Relaxed structures from a DFT study of these cases:
- a 2-atom Ru cluster on TiN(111), with a full layer of O in the places of the next N, and H on one O in three
- a single Ru adatom on TiN(111), with a full layer of O in the places of the next N, and H on one O in three
- a 3-atom Ru cluster on TiN(111), with a full layer of O in the places of the next N, and H on one O in three
- a 4-atom Ru cluster on TiN(111), with a full layer of O in the places of the next N, and H on one O in three
- a 5-atom Ru cluster on TiN(111), with a full layer of O in the places of the next N, and H on one O in three
- a 6-atom Ru cluster on TiN(111), with a full layer of O in the places of the next N, and H on one O in three

They can include metastable forms and reference structures, such as a clean host or a free molecule. Learned potentials proposed many of the starting structures, and made any amorphous part.

A slab (H4N36O24Ru4Ti48, net moment 7 μB), relaxed in r2SCAN+rVV10 with the first 48 atoms held:
116
Lattice="10.3475 0 0 -5.1737 8.9612 0 0 0 28.8" pbc="T T F"
O 4.307 1.491 2
O 9.481 1.491 2
O 1.72 2.984 2
O 6.894 2.984 2
O -0.866 4.478 2
O 4.307 4.478 2
O 1.72 5.971 2
O 6.894 5.971 2
O -0.866 7.465 2
O 4.307 7.465 2
O -3.454 8.958 2
O 1.72 8.958 2
Ti 0.858 1.491 2.95
Ti 6.032 1.491 2.95
Ti 3.445 2.984 2.95
Ti 8.618 2.984 2.95
Ti 0.858 4.478 2.95
Ti 6.032 4.478 2.95
Ti -1.729 5.971 2.95
Ti 3.445 5.971 2.95
Ti 0.858 7.465 2.95
Ti 6.031 7.465 2.95
Ti -1.729 8.958 2.95
Ti 3.445 8.958 2.95
N 2.583 1.491 4.17
N 7.756 1.491 4.17
N -0.004 2.984 4.17
N 5.17 2.984 4.17
N 2.583 4.478 4.17
N 7.756 4.478 4.17
N -0.004 5.971 4.17
N 5.17 5.971 4.17
N -2.591 7.465 4.17
N 2.583 7.465 4.17
N -0.004 8.958 4.17
N 5.17 8.958 4.17
Ti 4.307 1.491 5.389
Ti 9.481 1.491 5.389
Ti 1.72 2.984 5.389
Ti 6.894 2.984 5.389
Ti -0.866 4.478 5.389
Ti 4.307 4.478 5.389
Ti 1.72 5.971 5.389
Ti 6.894 5.971 5.389
Ti -0.866 7.465 5.389
Ti 4.307 7.465 5.389
Ti -3.454 8.958 5.389
Ti 1.72 8.958 5.389
N 0.856 1.495 6.614
N 6.029 1.49 6.614
N 3.448 2.985 6.613
N 8.621 2.985 6.615
N 0.857 4.476 6.615
N 6.033 4.475 6.615
N -1.73 5.973 6.617
N 3.446 5.974 6.614
N 0.859 7.462 6.615
N 6.036 7.466 6.614
N -1.732 8.955 6.614
N 3.442 8.956 6.613
Ti 2.583 1.491 7.837
Ti 7.754 1.492 7.84
Ti 2.581 4.48 7.84
Ti 7.761 4.478 7.846
Ti -0.008 5.967 7.845
Ti 5.174 5.971 7.84
Ti -0.008 8.954 7.84
Ti 5.168 8.958 7.836
Ti -0.008 2.99 7.86
Ti 5.171 2.985 7.851
Ti -2.589 7.461 7.859
Ti 2.581 7.463 7.851
N -0.859 1.497 9.064
N 4.312 1.5 9.071
N 1.711 2.98 9.064
N 6.88 2.98 9.066
N -0.861 4.467 9.073
N 4.307 4.467 9.063
N -3.454 5.982 9.067
N 1.731 5.981 9.066
N -0.876 7.471 9.066
N 4.297 7.465 9.07
N -3.448 8.947 9.071
N 1.729 8.953 9.063
Ti 8.552 2.962 10.226
Ti 0.91 4.524 10.226
Ti 6.041 4.536 10.227
Ti -1.708 5.935 10.206
Ti 0.803 7.486 10.227
Ti 3.484 0.065 10.263
Ti 8.659 0.07 10.252
Ti 0.899 1.42 10.253
Ti 6.069 1.419 10.254
Ti 3.362 2.986 10.252
Ti 3.489 5.904 10.255
Ti 5.954 7.465 10.263
O 2.583 1.494 11.271
O 7.752 1.49 11.277
O 7.72 4.447 11.343
O 2.586 4.481 11.277
O 0.041 5.987 11.342
O 5.171 5.971 11.277
O -0.005 8.957 11.277
O 5.166 8.96 11.271
O -0.002 2.981 11.381
O 5.161 2.981 11.388
O -2.598 7.478 11.374
O 2.59 7.471 11.388
H -0.014 3.001 12.348
H 5.127 2.979 12.35
H -2.558 7.411 12.351
H 2.61 7.5 12.35
Ru -2.32 4.758 13.34
Ru -0.371 5.875 13.34
Ru -3.145 6.18 14.919
Ru -1.194 7.319 14.901

A slab (H4N36O24Ru4Ti48, net moment 5 μB), relaxed in r2SCAN+rVV10 with the first 48 atoms held:
116
Lattice="10.3475 0 0 -5.1737 8.9612 0 0 0 28.8" pbc="T T F"
O 4.307 1.491 2
O 9.481 1.491 2
O 1.72 2.984 2
O 6.894 2.984 2
O -0.866 4.478 2
O 4.307 4.478 2
O 1.72 5.971 2
O 6.894 5.971 2
O -0.866 7.465 2
O 4.307 7.465 2
O -3.454 8.958 2
O 1.72 8.958 2
Ti 0.858 1.491 2.95
Ti 6.032 1.491 2.95
Ti 3.445 2.984 2.95
Ti 8.618 2.984 2.95
Ti 0.858 4.478 2.95
Ti 6.032 4.478 2.95
Ti -1.729 5.971 2.95
Ti 3.445 5.971 2.95
Ti 0.858 7.465 2.95
Ti 6.031 7.465 2.95
Ti -1.729 8.958 2.95
Ti 3.445 8.958 2.95
N 2.583 1.491 4.17
N 7.756 1.491 4.17
N -0.004 2.984 4.17
N 5.17 2.984 4.17
N 2.583 4.478 4.17
N 7.756 4.478 4.17
N -0.004 5.971 4.17
N 5.17 5.971 4.17
N -2.591 7.465 4.17
N 2.583 7.465 4.17
N -0.004 8.958 4.17
N 5.17 8.958 4.17
Ti 4.307 1.491 5.389
Ti 9.481 1.491 5.389
Ti 1.72 2.984 5.389
Ti 6.894 2.984 5.389
Ti -0.866 4.478 5.389
Ti 4.307 4.478 5.389
Ti 1.72 5.971 5.389
Ti 6.894 5.971 5.389
Ti -0.866 7.465 5.389
Ti 4.307 7.465 5.389
Ti -3.454 8.958 5.389
Ti 1.72 8.958 5.389
N 3.447 0.002 6.61
N 0.856 1.486 6.615
N 6.034 1.497 6.614
N 3.447 2.985 6.616
N 8.62 2.981 6.609
N 0.858 4.465 6.609
N 6.03 4.481 6.61
N -1.728 5.974 6.606
N 3.443 5.968 6.613
N 0.861 7.464 6.607
N 6.031 7.467 6.612
N 3.442 8.956 6.619
Ti 2.579 1.49 7.827
Ti -0.011 2.967 7.842
Ti 2.568 4.48 7.842
Ti 7.758 4.471 7.811
Ti 0.015 5.958 7.815
Ti 5.164 5.978 7.833
Ti -2.591 7.476 7.828
Ti 2.576 7.452 7.836
Ti 0.008 8.959 7.812
Ti 5.163 8.952 7.846
Ti 7.767 1.493 7.851
Ti 5.178 2.998 7.85
N -0.858 4.465 9.044
N 6.88 5.965 9.043
N -0.866 7.479 9.024
N 6.888 0.002 9.07
N -0.859 1.504 9.072
N 4.307 1.487 9.073
N 1.722 2.977 9.079
N 6.879 2.981 9.065
N 4.306 4.463 9.065
N 1.726 5.983 9.059
N 4.309 7.468 9.077
N -3.445 8.954 9.068
Ti 8.638 0.064 10.233
Ti 8.546 2.983 10.245
Ti 0.892 4.542 10.241
Ti 3.469 5.909 10.225
Ti -1.721 5.968 10.167
Ti 0.788 7.453 10.226
Ti 3.447 0.012 10.313
Ti 0.88 1.434 10.26
Ti 6.023 1.478 10.329
Ti 3.433 2.986 10.332
Ti 6.034 4.466 10.289
Ti -4.288 7.464 10.279
O 10.307 0.004 11.348
O 2.588 1.483 11.262
O 7.747 1.492 11.259
O 5.165 2.981 11.252
O -2.561 4.503 11.329
O 2.573 4.469 11.258
O -0.023 5.961 11.3
O 5.139 5.964 11.324
O -2.504 7.449 11.269
O 0 8.945 11.256
O -0.018 3.005 11.383
O 2.567 7.463 11.386
H -0.095 3.123 12.341
H 2.488 7.469 12.348
Ru -1.825 5.808 12.748
Ru 5.444 7.415 12.857
H -1.25 4.626 13.663
H -2.322 8.425 13.818
Ru 6.788 5.96 14.22
Ru -3.61 8.212 14.692

A slab (H4N36O24Ru4Ti48, net moment 0.9 μB), relaxed in r2SCAN+rVV10 with the first 48 atoms held:
116
Lattice="10.3475 0 0 -5.1737 8.9612 0 0 0 28.8" pbc="T T F"
O 4.307 1.491 2
O 9.481 1.491 2
O 1.72 2.984 2
O 6.894 2.984 2
O -0.866 4.478 2
O 4.307 4.478 2
O 1.72 5.971 2
O 6.894 5.971 2
O -0.866 7.465 2
O 4.307 7.465 2
O -3.454 8.958 2
O 1.72 8.958 2
Ti 0.858 1.491 2.95
Ti 6.032 1.491 2.95
Ti 3.445 2.984 2.95
Ti 8.618 2.984 2.95
Ti 0.858 4.478 2.95
Ti 6.032 4.478 2.95
Ti -1.729 5.971 2.95
Ti 3.445 5.971 2.95
Ti 0.858 7.465 2.95
Ti 6.031 7.465 2.95
Ti -1.729 8.958 2.95
Ti 3.445 8.958 2.95
N 2.583 1.491 4.17
N 7.756 1.491 4.17
N -0.004 2.984 4.17
N 5.17 2.984 4.17
N 2.583 4.478 4.17
N 7.756 4.478 4.17
N -0.004 5.971 4.17
N 5.17 5.971 4.17
N -2.591 7.465 4.17
N 2.583 7.465 4.17
N -0.004 8.958 4.17
N 5.17 8.958 4.17
Ti 4.307 1.491 5.389
Ti 9.481 1.491 5.389
Ti 1.72 2.984 5.389
Ti 6.894 2.984 5.389
Ti -0.866 4.478 5.389
Ti 4.307 4.478 5.389
Ti 1.72 5.971 5.389
Ti 6.894 5.971 5.389
Ti -0.866 7.465 5.389
Ti 4.307 7.465 5.389
Ti -3.454 8.958 5.389
Ti 1.72 8.958 5.389
N 0.856 1.492 6.618
N 6.033 1.496 6.614
N -1.725 2.986 6.617
N 3.449 2.982 6.616
N 0.857 4.472 6.614
N 6.03 4.476 6.617
N -1.73 5.974 6.615
N 3.443 5.971 6.617
N 0.861 7.465 6.615
N 6.033 7.465 6.616
N -1.73 8.955 6.614
N 3.444 8.959 6.616
Ti 5.172 0.006 7.836
Ti 2.582 1.488 7.841
Ti 7.758 1.497 7.846
Ti 2.582 4.471 7.842
Ti 7.753 4.479 7.84
Ti -0.001 5.963 7.839
Ti 5.171 5.975 7.845
Ti 5.169 8.955 7.844
Ti -0.006 2.983 7.866
Ti 5.169 2.983 7.861
Ti -2.596 7.464 7.864
Ti 2.589 7.465 7.852
N -0.867 1.501 9.07
N 4.32 1.508 9.071
N 1.713 2.986 9.071
N 6.889 2.981 9.071
N -0.858 4.462 9.072
N 4.308 4.465 9.066
N -3.446 5.977 9.065
N 1.717 5.979 9.063
N -0.869 7.467 9.057
N 4.292 7.465 9.071
N -3.448 8.951 9.066
N 1.723 8.95 9.069
Ti 3.5 0.057 10.229
Ti 8.635 0.062 10.243
Ti 0.881 1.444 10.219
Ti 6.065 4.518 10.216
Ti -1.677 5.915 10.228
Ti 3.44 5.904 10.227
Ti 5.977 7.466 10.218
Ti 6.077 1.427 10.265
Ti 3.381 2.99 10.252
Ti 8.556 2.98 10.257
Ti 0.9 4.541 10.262
Ti 0.775 7.465 10.259
O 5.177 0.001 11.269
O 10.314 0.002 11.331
O 7.757 1.493 11.285
O 2.578 4.474 11.278
O 5.117 5.944 11.318
O 0.001 5.968 11.269
O -2.537 7.473 11.295
O 2.589 1.48 11.368
O 0.005 2.981 11.397
O 5.178 2.988 11.391
O -2.59 4.493 11.378
O 2.575 7.463 11.39
H -2.65 7.514 12.281
H 0.091 2.931 12.361
H 5.263 3.083 12.352
H 2.571 7.444 12.356
Ru 5.608 6.473 13.195
Ru 2.338 0.868 13.34
Ru -2.925 5.147 13.361
Ru -4.854 8.73 13.442

A slab (H4N36O24Ru4Ti48), relaxed in RPBE with the first 48 atoms held:
116
Lattice="10.3475 0 0 -5.1737 8.9612 0 0 0 28.8" pbc="T T F"
O 4.307 1.491 2
O 9.481 1.491 2
O 1.72 2.984 2
O 6.894 2.984 2
O -0.866 4.478 2
O 4.307 4.478 2
O 1.72 5.971 2
O 6.894 5.971 2
O -0.866 7.465 2
O 4.307 7.465 2
O -3.454 8.958 2
O 1.72 8.958 2
Ti 0.858 1.491 2.95
Ti 6.032 1.491 2.95
Ti 3.445 2.984 2.95
Ti 8.619 2.984 2.95
Ti 0.858 4.478 2.95
Ti 6.032 4.478 2.95
Ti -1.729 5.971 2.95
Ti 3.445 5.971 2.95
Ti 0.858 7.465 2.95
Ti 6.031 7.465 2.95
Ti -1.729 8.958 2.95
Ti 3.445 8.958 2.95
N 2.583 1.491 4.17
N 7.756 1.491 4.17
N -0.004 2.984 4.17
N 5.17 2.984 4.17
N 2.583 4.478 4.17
N 7.756 4.478 4.17
N -0.004 5.971 4.17
N 5.17 5.971 4.17
N -2.591 7.465 4.17
N 2.583 7.465 4.17
N -0.004 8.958 4.17
N 5.17 8.958 4.17
Ti 4.307 1.491 5.389
Ti 9.481 1.491 5.389
Ti 1.72 2.984 5.389
Ti 6.894 2.984 5.389
Ti -0.866 4.478 5.389
Ti 4.307 4.478 5.389
Ti 1.72 5.971 5.389
Ti 6.894 5.971 5.389
Ti -0.866 7.465 5.389
Ti 4.307 7.465 5.389
Ti -3.454 8.958 5.389
Ti 1.72 8.958 5.389
N 6.032 1.497 6.646
N 0.858 4.472 6.646
N -1.73 5.973 6.647
N 3.444 5.971 6.649
N 0.861 7.465 6.65
N 6.033 7.465 6.649
N -1.73 8.956 6.646
N 3.444 8.958 6.649
N 0.856 1.492 6.651
N 3.448 2.983 6.65
N 8.622 2.986 6.65
N 6.029 4.477 6.651
Ti 5.17 0.01 7.888
Ti 2.582 1.49 7.894
Ti 7.757 1.494 7.896
Ti -0.006 2.985 7.917
Ti 5.168 2.983 7.917
Ti 2.583 4.476 7.894
Ti 7.757 4.477 7.893
Ti -0.003 5.959 7.89
Ti 5.169 5.976 7.899
Ti -2.594 7.464 7.918
Ti 2.591 7.465 7.909
Ti 5.168 8.954 7.898
N -0.867 1.505 9.146
N 4.318 1.506 9.145
N 1.714 2.985 9.146
N 6.888 2.984 9.146
N -0.856 4.462 9.146
N 4.307 4.464 9.146
N -3.444 5.976 9.135
N 1.725 5.977 9.14
N -0.875 7.465 9.132
N 4.286 7.465 9.143
N -3.445 8.954 9.134
N 1.724 8.953 9.14
Ti 3.495 0.061 10.325
Ti 8.629 0.064 10.333
Ti 0.887 1.44 10.316
Ti 3.377 2.982 10.349
Ti 8.551 2.985 10.349
Ti 6.064 4.528 10.316
Ti -1.679 5.906 10.326
Ti 3.454 5.904 10.332
Ti 0.773 7.464 10.338
Ti 5.978 7.467 10.283
Ti 6.076 1.426 10.354
Ti 0.903 4.542 10.354
O 5.177 -0.001 11.391
O 7.754 1.491 11.405
O 2.58 4.477 11.406
O 0.003 5.969 11.391
O -2.557 7.465 11.413
O 2.572 1.476 11.531
O 0.007 2.981 11.523
O 5.18 2.987 11.523
O 7.744 4.492 11.532
O 5.154 5.97 11.483
O 2.564 7.465 11.523
O 5.154 8.96 11.485
H -2.657 7.471 12.408
H 0.126 2.888 12.486
H 5.299 3.081 12.486
H 2.478 7.466 12.489
Ru 2.291 0.81 13.515
Ru -2.888 5.154 13.517
Ru 5.576 6.283 13.485
Ru -4.767 8.645 13.484

A slab (H4N36O24Ru4Ti48, net moment 1 μB), relaxed in PBEsol with the first 48 atoms held:
116
Lattice="10.3475 0 0 -5.1737 8.9612 0 0 0 28.8" pbc="T T F"
O 4.307 1.491 2
O 9.481 1.491 2
O 1.72 2.984 2
O 6.894 2.984 2
O -0.866 4.478 2
O 4.307 4.478 2
O 1.72 5.971 2
O 6.894 5.971 2
O -0.866 7.465 2
O 4.307 7.465 2
O -3.454 8.958 2
O 1.72 8.958 2
Ti 0.858 1.491 2.95
Ti 6.032 1.491 2.95
Ti 3.445 2.984 2.95
Ti 8.619 2.984 2.95
Ti 0.858 4.478 2.95
Ti 6.032 4.478 2.95
Ti -1.729 5.971 2.95
Ti 3.445 5.971 2.95
Ti 0.858 7.465 2.95
Ti 6.031 7.465 2.95
Ti -1.729 8.958 2.95
Ti 3.445 8.958 2.95
N 2.583 1.491 4.17
N 7.756 1.491 4.17
N -0.004 2.984 4.17
N 5.17 2.984 4.17
N 2.583 4.478 4.17
N 7.756 4.478 4.17
N -0.004 5.971 4.17
N 5.17 5.971 4.17
N -2.591 7.465 4.17
N 2.583 7.465 4.17
N -0.004 8.958 4.17
N 5.17 8.958 4.17
Ti 4.307 1.491 5.389
Ti 9.481 1.491 5.389
Ti 1.72 2.984 5.389
Ti 6.894 2.984 5.389
Ti -0.866 4.478 5.389
Ti 4.307 4.478 5.389
Ti 1.72 5.971 5.389
Ti 6.894 5.971 5.389
Ti -0.866 7.465 5.389
Ti 4.307 7.465 5.389
Ti -3.454 8.958 5.389
Ti 1.72 8.958 5.389
N 0.853 1.487 6.604
N 6.034 1.495 6.599
N 3.447 2.981 6.6
N 8.622 2.985 6.602
N 0.856 4.468 6.596
N 6.032 4.482 6.604
N -1.731 5.973 6.603
N 3.448 5.974 6.603
N 0.863 7.464 6.599
N 6.033 7.465 6.608
N -1.731 8.952 6.6
N 3.448 8.957 6.606
Ti 5.174 0.003 7.797
Ti 2.582 1.486 7.811
Ti 7.763 1.494 7.824
Ti -0.006 2.974 7.837
Ti 5.172 2.985 7.821
Ti 2.58 4.478 7.804
Ti 7.756 4.478 7.818
Ti 0.007 5.959 7.809
Ti 5.174 5.976 7.836
Ti -2.597 7.457 7.843
Ti 2.587 7.465 7.834
Ti 5.169 8.95 7.833
N -0.865 1.508 9.043
N 4.317 1.502 9.027
N 1.707 2.986 9.03
N 6.887 2.972 9.026
N -0.86 4.465 9.036
N 4.304 4.457 9.023
N -3.458 5.992 9.05
N 1.711 5.98 9.014
N -0.863 7.467 9.008
N -3.453 8.946 9.039
N 1.728 8.949 9.03
N 4.315 7.47 9.06
Ti 3.477 0.067 10.206
Ti 8.644 0.069 10.201
Ti 0.897 1.442 10.198
Ti 6.073 1.412 10.21
Ti 3.361 2.984 10.204
Ti 8.543 2.99 10.213
Ti 6.073 4.491 10.161
Ti 0.896 4.552 10.21
Ti -1.688 5.941 10.19
Ti 3.415 5.903 10.154
Ti 0.778 7.463 10.197
Ti 6.014 7.488 10.272
O 2.589 1.493 11.231
O 7.742 1.5 11.232
O 2.58 4.469 11.238
O 5.094 5.857 11.242
O 0.005 5.977 11.231
O -2.457 7.481 11.232
O 0.001 8.952 11.227
O 0.002 3.002 11.334
O 5.163 2.966 11.33
O 2.571 7.467 11.338
O -0.059 0.12 11.385
O 7.762 4.467 11.355
H 0.032 2.979 12.306
H 5.208 2.992 12.306
H 2.549 7.477 12.313
Ru 5.714 8.018 12.989
Ru 5.146 5.857 13.173
Ru -2.485 7.422 13.163
Ru 7.316 5.248 13.281
H -3.133 5.428 14.889

A slab (H4N36O24Ru4Ti48, net moment 0.5 μB), relaxed in RPBE with the first 48 atoms held:
116
Lattice="10.3475 0 0 -5.1737 8.9612 0 0 0 28.8" pbc="T T F"
O 4.307 1.491 2
O 9.481 1.491 2
O 1.72 2.984 2
O 6.894 2.984 2
O -0.866 4.478 2
O 4.307 4.478 2
O 1.72 5.971 2
O 6.894 5.971 2
O -0.866 7.465 2
O 4.307 7.465 2
O -3.454 8.958 2
O 1.72 8.958 2
Ti 0.858 1.491 2.95
Ti 6.032 1.491 2.95
Ti 3.445 2.984 2.95
Ti 8.619 2.984 2.95
Ti 0.858 4.478 2.95
Ti 6.032 4.478 2.95
Ti -1.729 5.971 2.95
Ti 3.445 5.971 2.95
Ti 0.858 7.465 2.95
Ti 6.031 7.465 2.95
Ti -1.729 8.958 2.95
Ti 3.445 8.958 2.95
N 2.583 1.491 4.17
N 7.756 1.491 4.17
N -0.004 2.984 4.17
N 5.17 2.984 4.17
N 2.583 4.478 4.17
N 7.756 4.478 4.17
N -0.004 5.971 4.17
N 5.17 5.971 4.17
N -2.591 7.465 4.17
N 2.583 7.465 4.17
N -0.004 8.958 4.17
N 5.17 8.958 4.17
Ti 4.307 1.491 5.389
Ti 9.481 1.491 5.389
Ti 1.72 2.984 5.389
Ti 6.894 2.984 5.389
Ti -0.866 4.478 5.389
Ti 4.307 4.478 5.389
Ti 1.72 5.971 5.389
Ti 6.894 5.971 5.389
Ti -0.866 7.465 5.389
Ti 4.307 7.465 5.389
Ti -3.454 8.958 5.389
Ti 1.72 8.958 5.389
N 0.855 1.496 6.646
N 6.029 1.492 6.646
N 3.448 2.986 6.646
N 8.621 2.985 6.647
N 0.857 4.476 6.647
N 6.033 4.475 6.647
N -1.73 5.973 6.648
N 3.446 5.974 6.646
N 0.86 7.462 6.647
N 6.036 7.466 6.647
N -1.732 8.956 6.647
N 3.442 8.957 6.646
Ti 2.581 1.492 7.891
Ti 7.753 1.495 7.895
Ti -0.008 2.991 7.911
Ti 5.173 2.985 7.902
Ti 2.581 4.483 7.895
Ti 7.76 4.48 7.898
Ti -0.008 5.969 7.898
Ti 5.173 5.971 7.892
Ti -2.589 7.462 7.906
Ti 2.581 7.462 7.902
Ti -0.005 8.955 7.892
Ti 5.17 8.96 7.891
N -0.858 1.5 9.14
N 4.311 1.498 9.142
N 1.708 2.982 9.14
N 6.88 2.982 9.142
N -0.861 4.469 9.146
N 4.311 4.468 9.138
N -3.451 5.981 9.142
N 1.729 5.982 9.142
N -0.876 7.468 9.143
N 4.299 7.465 9.143
N -3.449 8.95 9.147
N 1.727 8.95 9.138
Ti 8.656 0.069 10.341
Ti 6.068 1.418 10.345
Ti 3.364 2.988 10.341
Ti 8.552 2.968 10.324
Ti 0.906 4.528 10.325
Ti 6.053 4.535 10.328
Ti -1.702 5.926 10.313
Ti 3.49 5.904 10.346
Ti 0.798 7.475 10.328
Ti 3.484 0.063 10.353
Ti 0.897 1.423 10.36
Ti 5.955 7.464 10.353
O 2.585 1.493 11.39
O 7.75 1.486 11.392
O 2.59 4.481 11.392
O 5.17 5.971 11.396
O -0.005 8.958 11.395
O 5.166 8.957 11.39
O -0.004 2.983 11.504
O 5.158 2.976 11.519
O 7.727 4.463 11.48
O 0.023 5.989 11.48
O -2.594 7.471 11.509
O 2.596 7.471 11.519
H 5.107 2.947 12.487
H -0.07 3.098 12.474
H -2.526 7.352 12.48
H 2.646 7.502 12.487
Ru -2.27 4.69 13.599
Ru -0.347 5.794 13.6
Ru -2.271 4.669 15.884
Ru -0.333 5.781 15.885

A slab (H4N36O24Ru4Ti48, net moment 2.6 μB), relaxed in PBEsol with the first 48 atoms held:
116
Lattice="10.3475 0 0 -5.1737 8.9612 0 0 0 28.8" pbc="T T F"
O 4.307 1.491 2
O 9.481 1.491 2
O 1.72 2.984 2
O 6.894 2.984 2
O -0.866 4.478 2
O 4.307 4.478 2
O 1.72 5.971 2
O 6.894 5.971 2
O -0.866 7.465 2
O 4.307 7.465 2
O -3.454 8.958 2
O 1.72 8.958 2
Ti 0.858 1.491 2.95
Ti 6.032 1.491 2.95
Ti 3.445 2.984 2.95
Ti 8.619 2.984 2.95
Ti 0.858 4.478 2.95
Ti 6.032 4.478 2.95
Ti -1.729 5.971 2.95
Ti 3.445 5.971 2.95
Ti 0.858 7.465 2.95
Ti 6.031 7.465 2.95
Ti -1.729 8.958 2.95
Ti 3.445 8.958 2.95
N 2.583 1.491 4.17
N 7.756 1.491 4.17
N -0.004 2.984 4.17
N 5.17 2.984 4.17
N 2.583 4.478 4.17
N 7.756 4.478 4.17
N -0.004 5.971 4.17
N 5.17 5.971 4.17
N -2.591 7.465 4.17
N 2.583 7.465 4.17
N -0.004 8.958 4.17
N 5.17 8.958 4.17
Ti 4.307 1.491 5.389
Ti 9.481 1.491 5.389
Ti 1.72 2.984 5.389
Ti 6.894 2.984 5.389
Ti -0.866 4.478 5.389
Ti 4.307 4.478 5.389
Ti 1.72 5.971 5.389
Ti 6.894 5.971 5.389
Ti -0.866 7.465 5.389
Ti 4.307 7.465 5.389
Ti -3.454 8.958 5.389
Ti 1.72 8.958 5.389
N 0.855 1.496 6.601
N 6.029 1.491 6.601
N 3.448 2.985 6.601
N 8.622 2.986 6.603
N 0.855 4.475 6.603
N 6.034 4.475 6.602
N -1.73 5.974 6.605
N 3.446 5.974 6.601
N -4.311 7.466 6.602
N 0.859 7.462 6.603
N -1.733 8.955 6.601
N 3.443 8.956 6.601
Ti 2.582 1.49 7.813
Ti 7.755 1.494 7.815
Ti -0.007 2.989 7.845
Ti 5.173 2.984 7.831
Ti -2.586 4.478 7.823
Ti 2.58 4.481 7.815
Ti -0.007 5.967 7.823
Ti 5.175 5.972 7.814
Ti -2.591 7.464 7.841
Ti 2.581 7.462 7.831
Ti -0.008 8.954 7.814
Ti 5.17 8.958 7.813
N -0.858 1.499 9.032
N 4.31 1.497 9.037
N 1.709 2.981 9.032
N 6.88 2.978 9.03
N -0.861 4.469 9.043
N 4.307 4.467 9.026
N -3.454 5.982 9.034
N 1.733 5.981 9.03
N -0.876 7.47 9.034
N 4.3 7.465 9.037
N -3.447 8.948 9.041
N 1.73 8.953 9.026
Ti 3.483 0.062 10.227
Ti 8.66 0.071 10.206
Ti 0.901 1.417 10.218
Ti 6.068 1.418 10.208
Ti 3.361 2.986 10.206
Ti 8.551 2.957 10.186
Ti 0.915 4.523 10.186
Ti 6.04 4.535 10.181
Ti -1.712 5.942 10.166
Ti 3.489 5.903 10.209
Ti 0.804 7.487 10.181
Ti 5.957 7.464 10.226
O 5.174 0 11.232
O 2.586 1.495 11.228
O 7.749 1.486 11.233
O 2.591 4.481 11.233
O 5.165 5.969 11.232
O 5.165 8.957 11.228
O 0 2.977 11.334
O 5.16 2.979 11.336
O 7.704 4.449 11.307
O 0.046 6.002 11.306
O -2.595 7.472 11.333
O 2.592 7.471 11.336
H -0.042 3.047 12.313
H 5.121 2.976 12.307
H -2.53 7.356 12.329
H 2.613 7.504 12.308
Ru -2.255 4.691 13.233
Ru -0.34 5.781 13.232
Ru -3.101 6.182 14.669
Ru -1.186 7.267 14.673

A slab (H4N36O24Ru5Ti48, net moment 1.2 μB), relaxed in r2SCAN+rVV10 with the first 48 atoms held:
117
Lattice="10.3475 0 0 -5.1737 8.9612 0 0 0 28.8" pbc="T T F"
O 4.307 1.491 2
O 9.481 1.491 2
O 1.72 2.984 2
O 6.894 2.984 2
O -0.866 4.478 2
O 4.307 4.478 2
O 1.72 5.971 2
O 6.894 5.971 2
O -0.866 7.465 2
O 4.307 7.465 2
O -3.454 8.958 2
O 1.72 8.958 2
Ti 0.858 1.491 2.95
Ti 6.032 1.491 2.95
Ti 3.445 2.984 2.95
Ti 8.618 2.984 2.95
Ti 0.858 4.478 2.95
Ti 6.032 4.478 2.95
Ti -1.729 5.971 2.95
Ti 3.445 5.971 2.95
Ti 0.858 7.465 2.95
Ti 6.031 7.465 2.95
Ti -1.729 8.958 2.95
Ti 3.445 8.958 2.95
N 2.583 1.491 4.17
N 7.756 1.491 4.17
N -0.004 2.984 4.17
N 5.17 2.984 4.17
N 2.583 4.478 4.17
N 7.756 4.478 4.17
N -0.004 5.971 4.17
N 5.17 5.971 4.17
N -2.591 7.465 4.17
N 2.583 7.465 4.17
N -0.004 8.958 4.17
N 5.17 8.958 4.17
Ti 4.307 1.491 5.389
Ti 9.481 1.491 5.389
Ti 1.72 2.984 5.389
Ti 6.894 2.984 5.389
Ti -0.866 4.478 5.389
Ti 4.307 4.478 5.389
Ti 1.72 5.971 5.389
Ti 6.894 5.971 5.389
Ti -0.866 7.465 5.389
Ti 4.307 7.465 5.389
Ti -3.454 8.958 5.389
Ti 1.72 8.958 5.389
N 0.86 1.494 6.614
N 6.031 1.493 6.616
N 3.449 2.987 6.615
N 8.621 2.982 6.615
N 0.857 4.476 6.614
N 6.028 4.476 6.615
N -1.732 5.971 6.614
N 3.443 5.975 6.614
N 0.861 7.465 6.615
N 6.034 7.465 6.614
N -1.728 8.955 6.615
N 3.444 8.956 6.615
Ti 5.174 -0.001 7.841
Ti 10.343 0 7.841
Ti 2.589 1.491 7.839
Ti 7.753 1.488 7.841
Ti 2.584 4.48 7.84
Ti 7.753 4.473 7.839
Ti -0.007 5.973 7.842
Ti 5.167 5.972 7.841
Ti -0.004 2.984 7.851
Ti 5.172 2.981 7.859
Ti -2.589 7.465 7.851
Ti 2.58 7.471 7.862
N -0.856 1.502 9.065
N 4.307 1.502 9.067
N 1.711 2.985 9.071
N 6.885 2.99 9.067
N -0.857 4.473 9.062
N 4.313 4.469 9.078
N -3.449 5.98 9.072
N 1.731 5.978 9.067
N -0.881 7.462 9.065
N 4.297 7.46 9.066
N -3.453 8.948 9.062
N 1.726 8.949 9.07
Ti 8.673 0.038 10.229
Ti 3.451 0.055 10.225
Ti 6.055 1.453 10.203
Ti 8.566 3.009 10.225
Ti 0.797 7.439 10.228
Ti 0.904 1.424 10.255
Ti 3.368 2.986 10.265
Ti 6.071 4.546 10.266
Ti 0.898 4.55 10.255
Ti -1.692 5.9 10.255
Ti 3.483 5.908 10.273
Ti 5.951 7.468 10.253
O 0.003 0.003 11.274
O 2.584 1.489 11.277
O 7.794 1.512 11.333
O 2.579 4.476 11.275
O 7.757 4.477 11.277
O -0.012 5.967 11.274
O 5.174 5.974 11.275
O -0.041 8.936 11.334
O 0.003 2.988 11.389
O 5.17 2.984 11.387
O -2.598 7.46 11.389
O 2.583 7.465 11.375
H 2.499 7.609 12.347
H 5.234 2.871 12.352
H 0.03 3.017 12.351
H -2.638 7.449 12.352
Ru 5.541 0.096 13.328
Ru 7.487 1.217 13.327
Ru 2.022 8.435 15.028
Ru 5.151 0.788 15.479
Ru 7.078 1.903 15.477
